Relaxed structures from a DFT study of gaseous SiMeBr; name: bromo(methyl)silicon

They can include metastable forms and fragments. An ion may have rearranged or come apart. Learned potentials proposed many of the starting structures.

The neutral form of SiMeBr (1 Br, 1 C, 3 H and 1 Si atoms, singlet), relaxed in ωB97X-D3(BJ):
6
pbc="F F F"
Si -1.364 -0.486 -0.02
C 0.365 0.105 -0.489
H 1.112 -0.563 -0.045
H 0.502 0.12 -1.573
H 0.554 1.105 -0.087
Br -1.17 -0.281 2.214

The cation of SiMeBr (1 Br, 1 C, 3 H and 1 Si atoms, charge +1, doublet), relaxed in ωB97X-D3(BJ):
6
pbc="F F F"
Si -1.21 -0.383 0.105
C 0.456 0.132 -0.507
H 1.187 -0.551 -0.057
H 0.513 0.102 -1.595
H 0.632 1.148 -0.134
Br -1.578 -0.447 2.189

The anion of SiMeBr (1 Br, 1 C, 3 H and 1 Si atoms, charge -1, doublet), relaxed in ωB97X-D3(BJ):
6
pbc="F F F"
Si 0.198 1.247 0.833
C 0.243 -0.099 -0.566
H 0.868 0.271 -1.39
H -0.756 -0.311 -0.963
H 0.67 -1.044 -0.211
Br -1.223 -0.064 2.297
